Relaxed crystal structures

BeTi11O20 (P-1), relaxed in r2SCAN+U:
{"group": "P-1", "cell": {"a": 7.188, "b": 7.772, "c": 13.164, "alpha": 90.11, "beta": 93.31, "gamma": 105.73}, "sites": [["Be", "2i", 0.1164, 0.4931, 0.212], ["Ti", "2i", 0.1366, 0.8729, 0.7125], ["Ti", "2i", 0.1718, 0.0682, 0.0752], ["Ti", "2i", 0.1854, 0.9281, 0.4843], ["Ti", "2i", 0.1861, 0.4155, 0.9826], ["Ti", "2i", 0.1808, 0.5581, 0.5796], ["Ti", "2i", 0.1929, 0.7957, 0.9174], ["Ti", "2i", 0.1911, 0.2957, 0.4125], ["Ti", "2i", 0.4602, 0.0601, 0.2868], ["Ti", "2i", 0.4945, 0.582, 0.7941], ["Ti", "2i", 0.4957, 0.7878, 0.1271], ["Ti", "2i", 0.5021, 0.7035, 0.3734], ["O", "2i", -0.0066, 0.4575, 0.1039], ["O", "2i", -0.0006, 0.3309, 0.5101], ["O", "2i", 0.0013, 0.815, 0.0249], ["O", "2i", 0.0092, 0.9025, 0.8275], ["O", "2i", -0.0008, 0.0434, 0.4003], ["O", "2i", 0.0131, 0.389, 0.3065], ["O", "2i", 0.3139, 0.8312, 0.6062], ["O", "2i", 0.3212, 0.328, 0.0915], ["O", "2i", 0.3257, 0.6682, 0.0186], ["O", "2i", 0.3313, 0.1855, 0.5204], ["O", "2i", 0.3302, 0.545, 0.4506], ["O", "2i", 0.3307, 0.0416, 0.9537], ["O", "2i", 0.3389, 0.8815, 0.3777], ["O", "2i", 0.3397, 0.7716, 0.7969], ["O", "2i", 0.3409, 0.9492, 0.1621], ["O", "2i", 0.339, 0.6005, 0.2279], ["O", "2i", 0.3504, 0.4591, 0.6673], ["O", "2i", 0.3374, 0.2402, 0.304], ["O", "2i", 0.3386, 0.382, 0.8807], ["O", "2i", 0.3664, 0.1073, 0.7351]]}

MnTi25O52 (I-4), relaxed in r2SCAN+U:
{"group": "I-4", "cell": {"a": 13.637, "c": 9.577}, "sites": [["Mn", "2a", 0, 0, 0], ["Ti", "2c", 0, 0.5, 0.25], ["Ti", "8g", 0.2293, 0.8469, 0.003], ["Ti", "8g", 0.3846, 0.0774, -0.0002], ["Ti", "8g", 0.4609, 0.6917, 0.0003], ["Ti", "8g", 0.2303, 0.346, 0.248], ["Ti", "8g", 0.3847, 0.5765, 0.2534], ["Ti", "8g", 0.4623, 0.1923, 0.2498], ["O", "4e", 0, 0, 0.1983], ["O", "4f", 0, 0.5, 0.4569], ["O", "8g", 0.2316, 0.8455, 0.2087], ["O", "8g", 0.2294, 0.8474, 0.7961], ["O", "8g", 0.3848, 0.0771, 0.207], ["O", "8g", 0.385, 0.0778, 0.7918], ["O", "8g", 0.4619, 0.6916, 0.2081], ["O", "8g", 0.4605, 0.6919, 0.7922], ["O", "8g", 0.2302, 0.3458, 0.4558], ["O", "8g", 0.2311, 0.3457, 0.0416], ["O", "8g", 0.0761, 0.1139, 0.037], ["O", "8g", 0.3855, 0.5759, 0.0455], ["O", "8g", 0.4618, 0.1921, 0.4567], ["O", "8g", 0.4619, 0.1928, 0.0426]]}

Ti7V17O56 (P-1), relaxed in r2SCAN+U:
{"group": "P-1", "cell": {"a": 12.04, "b": 12.042, "c": 12.054, "alpha": 119.96, "beta": 90.03, "gamma": 119.96}, "sites": [["Ti", "1a", 0, 0, 0], ["Ti", "1b", 0, 0, 0.5], ["Ti", "1c", 0, 0.5, 0], ["Ti", "1d", 0.5, 0, 0], ["Ti", "1e", 0.5, 0.5, 0], ["Ti", "1f", 0.5, 0, 0.5], ["Ti", "1g", 0, 0.5, 0.5], ["V", "1h", 0.5, 0.5, 0.5], ["V", "2i", 0.0626, 0.8718, 0.1892], ["V", "2i", 0.1891, 0.6098, 0.8086], ["V", "2i", 0.1892, 0.8773, 0.5589], ["V", "2i", 0.1982, 0.3919, 0.3066], ["V", "2i", 0.3057, 0.1136, 0.9138], ["V", "2i", 0.3093, 0.3747, 0.6896], ["V", "2i", 0.3142, 0.6295, 0.1861], ["V", "2i", 0.4178, 0.1109, 0.3098], ["O", "2i", 0.0002, 0.9322, 0.3154], ["O", "2i", 0.0088, 0.3217, 0.891], ["O", "2i", 0.0267, 0.9039, 0.0771], ["O", "2i", 0.0674, 0.8819, 0.4965], ["O", "2i", 0.0733, 0.5721, 0.8876], ["O", "2i", 0.1004, 0.4216, 0.4003], ["O", "2i", 0.1092, 0.2028, 0.1748], ["O", "2i", 0.1205, 0.5839, 0.6685], ["O", "2i", 0.1209, 0.6964, 0.5208], ["O", "2i", 0.163, 0.0404, 0.9521], ["O", "2i", 0.1848, 0.1833, 0.5703], ["O", "2i", 0.1846, 0.6223, 0.1216], ["O", "2i", 0.2357, 0.479, 0.7601], ["O", "2i", 0.2395, 0.9748, 0.257], ["O", "2i", 0.2516, 0.5104, 0.2474], ["O", "2i", 0.2607, 0.0168, 0.7359], ["O", "2i", 0.3128, 0.9215, 0.4899], ["O", "2i", 0.3272, 0.7958, 0.9137], ["O", "2i", 0.3372, 0.4369, 0.4035], ["O", "2i", 0.3774, 0.5606, 0.0642], ["O", "2i", 0.3843, 0.3077, 0.9895], ["O", "2i", 0.3954, 0.392, 0.8146], ["O", "2i", 0.4099, 0.0816, 0.9652], ["O", "2i", 0.4163, 0.4503, 0.6196], ["O", "2i", 0.4377, 0.8148, 0.3165], ["O", "2i", 0.4528, 0.2895, 0.3813], ["O", "2i", 0.4696, 0.0616, 0.1727], ["O", "2i", 0.4972, 0.1083, 0.4236]]}

Cs33Ti9O34 (R3), relaxed in r2SCAN+U:
{"group": "R3", "cell": {"a": 15.281, "c": 31.109}, "sites": [["Ti", "3a", 0, 0, 0], ["Ti", "3a", 0, 0, 0.1215], ["Ti", "9b", 0.7394, 0.852, 0.9739], ["Ti", "3a", 0, 0, 0.6335], ["Ti", "9b", 0.4912, 0.5046, 0.1056], ["O", "3a", 0, 0, 0.0593], ["O", "9b", 0.8748, 0.9654, 0.9801], ["O", "9b", 0.8811, 0.9834, 0.1413], ["O", "9b", 0.6777, 0.8504, 0.0232], ["O", "9b", 0.2642, 1.0056, 0.9663], ["O", "9b", 0.2007, 0.3217, 0.93], ["O", "3a", 0, 0, 0.2595], ["O", "3a", 0, 0, 0.4966], ["O", "3a", 0, 0, 0.6916], ["O", "9b", 0.5046, 0.4103, 0.0755], ["O", "9b", 0.6138, 0.6004, 0.1284], ["O", "9b", 0.4406, 0.8845, 0.0663], ["O", "9b", 0.6573, 0.2145, 0.9466], ["O", "9b", 0.3774, 0.2714, 0.8148], ["Cs", "9b", 0.8613, 0.8336, 0.2126], ["Cs", "9b", 0.1531, 0.1388, 0.3247], ["Cs", "9b", 0.0575, 0.1615, 0.7507], ["Cs", "9b", 0.8181, 0.723, 0.6614], ["Cs", "9b", 0.5055, 0.7513, 0.1075], ["Cs", "9b", 0.4992, 0.2039, 0.8767], ["Cs", "9b", 0.6853, 0.9573, 0.2083], ["Cs", "9b", 0.7637, 0.7719, 0.0818], ["Cs", "9b", 0.7301, 1.0055, 0.0853], ["Cs", "9b", 0.325, 0.2127, 0.9704], ["Cs", "9b", 0.1993, 0.0138, 0.8722]]}

Ti11V13O54 (P-1), relaxed in r2SCAN+U:
{"group": "P-1", "cell": {"a": 12.19, "b": 12.463, "c": 12.689, "alpha": 61.96, "beta": 62.61, "gamma": 62.71}, "sites": [["Ti", "1a", 0, 0, 0], ["Ti", "2i", 0.0708, 0.2101, 0.4579], ["Ti", "2i", 0.1686, 0.1726, 0.1721], ["Ti", "2i", 0.2125, 0.4552, 0.0702], ["Ti", "2i", 0.3316, 0.3277, 0.3291], ["Ti", "2i", 0.4672, 0.0821, 0.2222], ["V", "1h", 0.5, 0.5, 0.5], ["V", "2i", 0.1243, 0.8818, 0.2533], ["V", "2i", 0.1293, 0.7558, 0.8854], ["V", "2i", 0.2089, 0.586, 0.437], ["V", "2i", 0.2531, 0.1238, 0.8812], ["V", "2i", 0.4031, 0.5525, 0.7792], ["V", "2i", 0.447, 0.219, 0.5967], ["O", "2i", 0.009, 0.8085, 0.83], ["O", "2i", 0.0149, 0.1, 0.6197], ["O", "2i", 0.0626, 0.6358, 0.5471], ["O", "2i", 0.0833, 0.9134, 0.1292], ["O", "2i", 0.0941, 0.154, 0.3421], ["O", "2i", 0.1112, 0.6261, 0.0215], ["O", "2i", 0.1132, 0.1074, 0.9036], ["O", "2i", 0.1273, 0.3502, 0.1137], ["O", "2i", 0.1276, 0.8746, 0.9159], ["O", "2i", 0.2012, 0.9807, 0.2164], ["O", "2i", 0.2094, 0.4702, 0.4068], ["O", "2i", 0.2181, 0.2318, 0.4284], ["O", "2i", 0.2237, 0.7209, 0.2978], ["O", "2i", 0.2311, 0.175, 0.9902], ["O", "2i", 0.2627, 0.4206, 0.1964], ["O", "2i", 0.2815, 0.7018, 0.7752], ["O", "2i", 0.3049, 0.232, 0.7288], ["O", "2i", 0.3333, 0.5345, 0.4898], ["O", "2i", 0.3367, 0.1411, 0.162], ["O", "2i", 0.355, 0.4432, 0.9252], ["O", "2i", 0.3735, 0.9775, 0.8908], ["O", "2i", 0.4075, 0.2549, 0.4734], ["O", "2i", 0.4209, 0.507, 0.6629], ["O", "2i", 0.4527, 0.9385, 0.3642], ["O", "2i", 0.4584, 0.4368, 0.2424], ["O", "2i", 0.4649, 0.2048, 0.2577], ["O", "2i", 0.4763, 0.6814, 0.4346]]}

Cs2TiO3 (Cmcm), relaxed in r2SCAN+U:
{"group": "Cmcm", "cell": {"a": 12.819, "b": 7.123, "c": 6.167}, "sites": [["Cs", "8g", 0.1555, 0.3017, 0.25], ["Ti", "4c", 0, 0.8461, 0.25], ["O", "4a", 0, 0, 0], ["O", "8g", 0.1149, 0.708, 0.25]]}

Cs23Ti12O35 (P1), relaxed in r2SCAN+U:
{"group": "P1", "cell": {"a": 12.444, "b": 12.311, "c": 14.292, "alpha": 116.31, "beta": 90.34, "gamma": 119.39}, "sites": [["Ti", "1a", 0.9557, 0.0019, 0.125], ["Ti", "1a", 0.1467, 0.3177, 0.6242], ["Ti", "1a", 0.3217, 0.6605, 0.1273], ["Ti", "1a", 0.4753, 0.9753, 0.6231], ["Ti", "1a", 0.6232, 0.313, 0.1236], ["Ti", "1a", 0.7897, 0.6602, 0.6203], ["Ti", "1a", -0.0064, 0.019, 0.8716], ["Ti", "1a", 0.171, 0.3359, 0.3711], ["Ti", "1a", 0.3428, 0.6759, 0.8759], ["Ti", "1a", 0.4762, 0.0158, 0.3758], ["Ti", "1a", 0.6138, 0.3325, 0.8756], ["Ti", "1a", 0.7976, 0.6756, 0.3716], ["O", "1a", -0.0382, 0.0144, 0.0011], ["O", "1a", 0.1836, 0.3255, 0.4984], ["O", "1a", 0.3686, 0.6677, 0.0034], ["O", "1a", 0.4749, -0.0053, 0.4991], ["O", "1a", 0.5785, 0.3176, 0], ["O", "1a", 0.754, 0.6722, 0.497], ["O", "1a", 0.0961, 0.1433, 0.2476], ["O", "1a", 0.2781, 0.492, 0.7486], ["O", "1a", 0.4409, 0.842, 0.2523], ["O", "1a", 0.5151, 0.1479, 0.7483], ["O", "1a", 0.6738, 0.4935, 0.2472], ["O", "1a", 0.8647, 0.8473, 0.7452], ["O", "1a", 0.1447, 0.1701, 0.6189], ["O", "1a", 0.332, 0.5264, 0.1347], ["O", "1a", 0.587, 0.9303, 0.6364], ["O", "1a", 0.753, 0.2892, 0.1193], ["O", "1a", 0.8968, 0.603, 0.6036], ["O", "1a", 0.8037, 0.9171, 0.1425], ["O", "1a", 0.9947, 0.2942, 0.6272], ["O", "1a", 0.1629, 0.6209, 0.1209], ["O", "1a", 0.3188, 0.8352, 0.6056], ["O", "1a", 0.4868, 0.1702, 0.1277], ["O", "1a", 0.6447, 0.5337, 0.6301], ["O", "1a", 0.988, 0.1637, 0.88], ["O", "1a", 0.0738, 0.4012, 0.3659], ["O", "1a", 0.2269, 0.7186, 0.8786], ["O", "1a", 0.3561, 0.048, 0.358], ["O", "1a", 0.5653, 0.4418, 0.8678], ["O", "1a", 0.793, 0.8132, 0.3646], ["O", "1a", 0.1486, 0.0553, 0.8678], ["O", "1a", 0.3267, 0.4461, 0.367], ["O", "1a", 0.4888, 0.8106, 0.8737], ["O", "1a", 0.6292, 0.1614, 0.3938], ["O", "1a", 0.7792, 0.405, 0.8875], ["O", "1a", -0.0467, 0.7072, 0.3739], ["Cs", "1a", 0.3022, 0.2707, 0.1216], ["Cs", "1a", 0.4626, 0.6463, 0.6233], ["Cs", "1a", 0.6095, 1, 0.1259], ["Cs", "1a", 0.7642, 0.3532, 0.6439], ["Cs", "1a", 0.9123, 0.5871, 0.1223], ["Cs", "1a", 0.1118, 0.9075, 0.6249], ["Cs", "1a", 1.0238, 0.3351, 0.1187], ["Cs", "1a", 0.1197, 0.5916, 0.6309], ["Cs", "1a", 0.2497, 0.9069, 0.1125], ["Cs", "1a", 0.4264, 0.2723, 0.625], ["Cs", "1a", 0.6138, 0.6329, 0.1184], ["Cs", "1a", 0.8531, 1.0089, 0.628], ["Cs", "1a", 0.6763, 0.7099, 0.8719], ["Cs", "1a", 0.8324, 0.0847, 0.3856], ["Cs", "1a", 0.0226, 0.4325, 0.8706], ["Cs", "1a", 0.192, 0.6954, 0.3736], ["Cs", "1a", 0.348, -0.0139, 0.8695], ["Cs", "1a", 0.5024, 0.3378, 0.3772], ["Cs", "1a", 0.098, -0.008, 0.3786], ["Cs", "1a", 0.2849, 0.3351, 0.8746], ["Cs", "1a", 0.5155, 0.718, 0.3818], ["Cs", "1a", 0.7046, 0.0805, 0.8751], ["Cs", "1a", 0.8419, 0.4052, 0.3674]]}

Cs45Ti3O28 (R3), relaxed in r2SCAN+U:
{"group": "R3", "cell": {"a": 14.868, "c": 40.294}, "sites": [["Ti", "3a", 0, 0, 0.678], ["Ti", "3a", 0, 0, 0.179], ["Ti", "3a", 0, 0, 0.36], ["O", "9b", 0.1361, 0.0723, 0.6677], ["O", "9b", 0.1347, 0.0391, 0.1677], ["O", "3a", 0, 0, 0.2249], ["O", "9b", 0.8701, 0.9632, 0.3422], ["O", "3a", 0, 0, 0.4043], ["O", "9b", 0.7847, 0.935, 0.8326], ["O", "3a", 0, 0, 0.0025], ["O", "9b", 0.2756, 0.9558, 0.0038], ["O", "9b", 0.7458, 0.0201, -0.0096], ["O", "3a", 0, 0, 0.5033], ["O", "9b", 0.2461, 0.9328, 0.4996], ["O", "9b", 0.7775, 0.0825, 0.499], ["Cs", "9b", 0.191, 0.0816, 0.0354], ["Cs", "9b", 0.8205, 0.9077, 0.9604], ["Cs", "9b", 0.1762, 0.0462, 0.5382], ["Cs", "9b", 0.8291, 0.948, 0.46], ["Cs", "9b", 0.7839, 0.945, 0.2141], ["Cs", "9b", 0.2233, 0.929, 0.1298], ["Cs", "9b", 0.7737, 0.0614, 0.1276], ["Cs", "9b", 0.1837, 0.0483, 0.2951], ["Cs", "9b", 0.221, 0.9011, 0.3767], ["Cs", "9b", 0.8011, 0.1036, 0.372], ["Cs", "9b", 0.1761, 0.9123, 0.64], ["Cs", "9b", 0.7688, 0.084, 0.6351], ["Cs", "9b", 0.1663, 0.0452, 0.7996], ["Cs", "9b", 0.2311, 0.9158, 0.871], ["Cs", "9b", 0.7781, 0.0846, 0.8694]]}

Cs4TiO4 (P-421c), relaxed in r2SCAN+U:
{"group": "P-42_1c", "cell": {"a": 8.122, "c": 7.028}, "sites": [["Ti", "2a", 0, 0, 0], ["Cs", "8e", 0.2077, 0.3961, 0.0601], ["O", "8e", 0.9404, 0.1792, 0.145]]}

Cs23Ti12O35 (P1), relaxed in HSE06:
{"group": "P1", "cell": {"a": 12.574, "b": 12.442, "c": 14.309, "alpha": 115.8, "beta": 90.31, "gamma": 120.19}, "sites": [["Ti", "1a", 0.9557, 0.0019, 0.125], ["Ti", "1a", 0.1572, 0.3174, 0.6241], ["Ti", "1a", 0.3328, 0.6556, 0.125], ["Ti", "1a", 0.5151, 0.9913, 0.6278], ["Ti", "1a", 0.6682, 0.328, 0.124], ["Ti", "1a", 0.8149, 0.6564, 0.6229], ["Ti", "1a", 0.0047, 0.0145, 0.8716], ["Ti", "1a", 0.1902, 0.3472, 0.3748], ["Ti", "1a", 0.3493, 0.6732, 0.8712], ["Ti", "1a", 0.5036, 0.0145, 0.3781], ["Ti", "1a", 0.6664, 0.3595, 0.8751], ["Ti", "1a", 0.826, 0.6834, 0.374], ["O", "1a", 0.969, 0.9959, 0.9953], ["O", "1a", 0.1885, 0.3342, 0.5006], ["O", "1a", 0.3623, 0.6596, 0.9968], ["O", "1a", 0.5347, 0.0015, 0.5007], ["O", "1a", 0.6594, 0.3416, 0.9989], ["O", "1a", 0.7937, 0.6667, 0.4973], ["O", "1a", 0.0814, 0.1569, 0.2517], ["O", "1a", 0.2858, 0.4903, 0.7483], ["O", "1a", 0.4449, 0.8346, 0.2534], ["O", "1a", 0.6012, 0.1795, 0.7497], ["O", "1a", 0.7168, 0.5043, 0.2469], ["O", "1a", 0.8811, 0.8395, 0.7468], ["O", "1a", 0.165, 0.1761, 0.6149], ["O", "1a", 0.3582, 0.5303, 0.1286], ["O", "1a", 0.586, 0.9053, 0.6393], ["O", "1a", 0.783, 0.289, 0.134], ["O", "1a", 0.9272, 0.6118, 0.6246], ["O", "1a", 0.8029, 0.9045, 0.1333], ["O", "1a", 0.0045, 0.2833, 0.6297], ["O", "1a", 0.1723, 0.5972, 0.1217], ["O", "1a", 0.3506, 0.8954, 0.6193], ["O", "1a", 0.5175, 0.1923, 0.115], ["O", "1a", 0.6673, 0.5287, 0.6264], ["O", "1a", -0.004, 0.1534, 0.878], ["O", "1a", 0.1317, 0.4502, 0.3787], ["O", "1a", 0.2391, 0.7168, 0.8596], ["O", "1a", 0.3893, 0.057, 0.3893], ["O", "1a", 0.5727, 0.4242, 0.867], ["O", "1a", 0.7978, 0.8069, 0.3716], ["O", "1a", 0.1585, 0.0504, 0.8719], ["O", "1a", 0.3469, 0.4216, 0.3644], ["O", "1a", 0.5004, 0.7999, 0.8708], ["O", "1a", 0.6486, 0.152, 0.3782], ["O", "1a", 0.8284, 0.481, 0.8887], ["O", "1a", 0.9858, 0.7374, 0.3764], ["Cs", "1a", 0.316, 0.2604, 0.1239], ["Cs", "1a", 0.485, 0.6265, 0.6213], ["Cs", "1a", 0.5978, 0.9974, 0.1256], ["Cs", "1a", 0.7868, 0.3329, 0.6265], ["Cs", "1a", 0.955, 0.6162, 0.1273], ["Cs", "1a", 0.1274, 0.9204, 0.6264], ["Cs", "1a", 0.044, 0.3354, 0.1269], ["Cs", "1a", 0.166, 0.6146, 0.6211], ["Cs", "1a", 0.0234, 0.7374, 0.8745], ["Cs", "1a", 0.4489, 0.2658, 0.6276], ["Cs", "1a", 0.634, 0.624, 0.121], ["Cs", "1a", 0.8587, -0.0025, 0.6244], ["Cs", "1a", 0.6784, 0.6957, 0.8727], ["Cs", "1a", 0.8427, 0.0673, 0.3791], ["Cs", "1a", 0.0382, 0.4226, 0.8727], ["Cs", "1a", 0.2196, 0.7319, 0.3774], ["Cs", "1a", 0.3832, 0.007, 0.8764], ["Cs", "1a", 0.5279, 0.321, 0.3665], ["Cs", "1a", 0.1358, 0.0148, 0.3772], ["Cs", "1a", 0.2998, 0.3386, 0.8765], ["Cs", "1a", 0.5147, 0.7017, 0.3759], ["Cs", "1a", 0.7154, 0.0662, 0.8787], ["Cs", "1a", 0.8765, 0.4166, 0.3728]]}

Cs31Ti8O31 (P1), relaxed in r2SCAN+U:
{"group": "P1", "cell": {"a": 13.522, "b": 13.204, "c": 13.59, "alpha": 101.18, "beta": 105.97, "gamma": 121.58}, "sites": [["Ti", "1a", 0.968, 0.991, 0.988], ["Ti", "1a", 0.0253, 0.5104, 0.5303], ["Ti", "1a", 0.5221, 0.0175, 0.544], ["Ti", "1a", 0.4812, 0.4945, -0.0484], ["Ti", "1a", 0.4889, 0.4661, 0.4384], ["Ti", "1a", 0.5027, 0.012, 0.0325], ["Ti", "1a", 0.006, 0.5052, 0.0271], ["Ti", "1a", 0.0169, -0.0095, 0.5055], ["O", "1a", 0.2029, 0.612, 0.5997], ["O", "1a", 0.655, 0.0092, 0.6104], ["O", "1a", 0.6443, 0.6345, 0.0599], ["O", "1a", 1.002, 0.087, 0.9078], ["O", "1a", 0.9726, 0.5533, 0.4161], ["O", "1a", 0.5828, 0.161, 0.5102], ["O", "1a", 0.41, 0.5605, 0.8762], ["O", "1a", 0.9398, 0.0521, 0.0994], ["O", "1a", 0.9702, 0.5404, 0.6351], ["O", "1a", 0.4438, 0.0192, 0.6352], ["O", "1a", 0.3936, 0.4172, 0.0279], ["O", "1a", 0.8607, 0.8174, 0.9067], ["O", "1a", 0.9584, 0.3378, 0.4707], ["O", "1a", 0.3956, 0.8642, 0.4175], ["O", "1a", 0.492, 0.3858, 0.8566], ["O", "1a", 0.4162, 0.371, 0.5142], ["O", "1a", 0.5581, 0.9546, 0.1312], ["O", "1a", -0.0325, 0.3931, 0.0984], ["O", "1a", 0.0861, 0.9439, 0.6069], ["O", "1a", 0.3699, 0.4721, 0.34], ["O", "1a", 0.3291, 0.9377, 0.9844], ["O", "1a", 0.8711, 0.418, 0.885], ["O", "1a", 0.8474, 0.8555, 0.4056], ["O", "1a", 0.5442, 0.3876, 0.3665], ["O", "1a", 0.5294, 0.9707, 0.9102], ["O", "1a", 0.1638, 0.5697, 1.0269], ["O", "1a", 0.1145, 1.0399, 0.4282], ["O", "1a", 0.6263, 0.6323, 0.5415], ["O", "1a", 0.6008, 0.1912, 0.1004], ["O", "1a", 0.0164, 0.643, 0.1056], ["O", "1a", 0.0218, 0.123, 0.5857], ["Cs", "1a", 0.3587, 0.136, 0.3653], ["Cs", "1a", 0.2461, 0.6466, 0.8423], ["Cs", "1a", 0.8151, 0.1468, 0.8916], ["Cs", "1a", 0.6204, 0.5804, 0.2543], ["Cs", "1a", 0.8353, 0.9192, 0.6686], ["Cs", "1a", 0.8305, 0.4805, 0.1885], ["Cs", "1a", 0.3024, 0.844, 0.1832], ["Cs", "1a", 0.21, 0.3878, 0.6267], ["Cs", "1a", 0.8439, 0.2058, 0.1919], ["Cs", "1a", 0.8645, 0.6673, 0.5235], ["Cs", "1a", 0.3628, 0.1941, 0.6347], ["Cs", "1a", 0.432, 0.6785, 0.1094], ["Cs", "1a", 0.0529, 0.7497, 0.8967], ["Cs", "1a", 0.1413, 0.2336, 0.3402], ["Cs", "1a", 0.5368, 0.7567, 0.4233], ["Cs", "1a", 0.5946, 0.2214, 0.8798], ["Cs", "1a", 0.7067, 0.4207, 0.6385], ["Cs", "1a", 0.6498, 0.8446, -0.0065], ["Cs", "1a", 0.1829, 0.358, 0.0952], ["Cs", "1a", 0.2509, 0.8855, 0.7342], ["Cs", "1a", 0.1835, 0.566, 0.3473], ["Cs", "1a", 0.7769, 0.5782, 0.9474], ["Cs", "1a", 0.7905, 0.0575, 0.4122], ["Cs", "1a", 0.3951, 0.2132, 0.098], ["Cs", "1a", 0.4711, 0.8222, 0.6884], ["Cs", "1a", 0.8927, 0.2974, 0.6863], ["Cs", "1a", 0.9163, 0.8522, 0.2045], ["Cs", "1a", 0.5729, 0.6007, 0.7317], ["Cs", "1a", 0.6806, 0.2671, 0.3521], ["Cs", "1a", 0.1628, 0.8314, 0.4364], ["Cs", "1a", 0.1863, 0.1776, 0.8134]]}

Cs23Ti12O35 (Cm), relaxed in r2SCAN+U:
{"group": "Cm", "cell": {"a": 12.572, "b": 18.537, "c": 14.061, "beta": 90.64}, "sites": [["Ti", "2a", 0.218, 0, 0.175], ["Ti", "2a", 0.2394, 0, 0.6703], ["Ti", "2a", 0.7445, 0, 0.3161], ["Ti", "2a", 0.7357, 0, 0.8175], ["Ti", "4b", 0.2469, 0.333, 0.1683], ["Ti", "4b", 0.236, 0.3323, 0.6703], ["Ti", "4b", 0.7531, 0.3312, 0.3194], ["Ti", "4b", 0.7401, 0.3342, 0.8196], ["O", "2a", 0.1556, 0, 0.0639], ["O", "2a", 0.319, 0, 0.567], ["O", "2a", 0.6613, 0, 0.4174], ["O", "2a", 0.8258, 0, 0.9145], ["O", "4b", 0.1653, 0.326, 0.0659], ["O", "4b", 0.3171, 0.3327, 0.5683], ["O", "4b", 0.6706, 0.3361, 0.4198], ["O", "4b", 0.8215, 0.3356, 0.9232], ["O", "2a", 0.1033, 0, 0.6368], ["O", "2a", 0.8798, 0, 0.3535], ["O", "2a", 0.5992, 0, 0.8468], ["O", "4b", 0.3832, 0.3313, 0.1362], ["O", "4b", 0.1, 0.331, 0.6364], ["O", "4b", 0.8887, 0.3306, 0.3536], ["O", "4b", 0.6042, 0.3345, 0.8507], ["O", "4b", 0.2326, 0.0859, 0.2403], ["O", "4b", 0.221, 0.2509, 0.2461], ["O", "4b", 0.2203, 0.4149, 0.2445], ["O", "4b", 0.7623, 0.0834, 0.7426], ["O", "4b", 0.7668, 0.2504, 0.746], ["O", "4b", 0.7692, 0.4173, 0.7452], ["Cs", "2a", 0.9018, 0, 0.1128], ["Cs", "2a", 0.5494, 0, 0.633], ["Cs", "2a", 0.4312, 0, 0.3683], ["Cs", "2a", 0.051, 0, 0.8552], ["Cs", "4b", 0.9418, 0.3285, 0.1317], ["Cs", "4b", 0.5473, 0.3335, 0.6338], ["Cs", "4b", 0.4371, 0.3371, 0.3548], ["Cs", "4b", 0.0545, 0.335, 0.8622], ["Cs", "2a", 0.8546, 0, 0.5641], ["Cs", "2a", 0.1241, 0, 0.4288], ["Cs", "2a", 0.374, 0, 0.9206], ["Cs", "4b", 0.6254, 0.333, 0.0619], ["Cs", "4b", 0.8613, 0.3322, 0.5674], ["Cs", "4b", 0.1274, 0.333, 0.4231], ["Cs", "4b", 0.3592, 0.3338, 0.9233]]}

Cs23Ti12O35 (Cm), relaxed in r2SCAN+U:
{"group": "Cm", "cell": {"a": 12.62, "b": 18.433, "c": 14.324, "beta": 90.78}, "sites": [["Ti", "2a", 0.328, 0, 0.205], ["Ti", "2a", 0.1793, 0, 0.6489], ["Ti", "2a", 0.6137, 0, 0.2714], ["Ti", "2a", 0.6766, 0, 0.7912], ["Ti", "4b", 0.2029, 0.3318, 0.1452], ["Ti", "4b", 0.1858, 0.3336, 0.648], ["Ti", "4b", 0.7323, 0.3262, 0.3014], ["Ti", "4b", 0.6757, 0.3326, 0.7977], ["O", "2a", 0.343, 0, 0.0854], ["O", "2a", 0.2739, 0, 0.5604], ["O", "2a", 0.6401, 0, 0.3902], ["O", "2a", 0.7544, 0, 0.895], ["O", "4b", 0.1216, 0.3292, 0.044], ["O", "4b", 0.2721, 0.3345, 0.5521], ["O", "4b", 0.6381, 0.3361, 0.3911], ["O", "4b", 0.7626, 0.335, 0.8959], ["O", "2a", 0.0492, 0, 0.599], ["O", "2a", 0.468, 0, 0.2507], ["O", "2a", 0.5402, 0, 0.8185], ["O", "4b", 0.3376, 0.336, 0.1124], ["O", "4b", 0.052, 0.3342, 0.6086], ["O", "4b", 0.8541, 0.2973, 0.349], ["O", "4b", 0.5422, 0.3309, 0.834], ["O", "4b", 0.2561, 0.084, 0.2393], ["O", "4b", 0.1836, 0.2462, 0.2155], ["O", "4b", 0.1721, 0.4174, 0.2157], ["O", "4b", 0.7124, 0.0825, 0.7206], ["O", "4b", 0.7058, 0.2501, 0.7235], ["O", "4b", 0.6955, 0.4163, 0.7238], ["Cs", "2a", 0.8504, 0, 0.0939], ["Cs", "2a", 0.5032, 0, 0.5819], ["Cs", "2a", 0.5673, 0, 0.0268], ["Cs", "2a", -0.0282, 0, 0.8041], ["Cs", "4b", 0.8969, 0.3245, 0.0993], ["Cs", "4b", 0.5049, 0.3319, 0.5956], ["Cs", "4b", 0.407, 0.3479, 0.3231], ["Cs", "4b", -0.0113, 0.3321, 0.8218], ["Cs", "2a", 0.8099, 0, 0.5404], ["Cs", "2a", 0.1316, 0, 0.397], ["Cs", "2a", 0.3078, 0, 0.887], ["Cs", "4b", 0.5938, 0.3431, 0.0462], ["Cs", "4b", 0.8135, 0.3326, 0.5478], ["Cs", "4b", 0.0853, 0.3306, 0.399], ["Cs", "4b", 0.3052, 0.333, 0.9012]]}
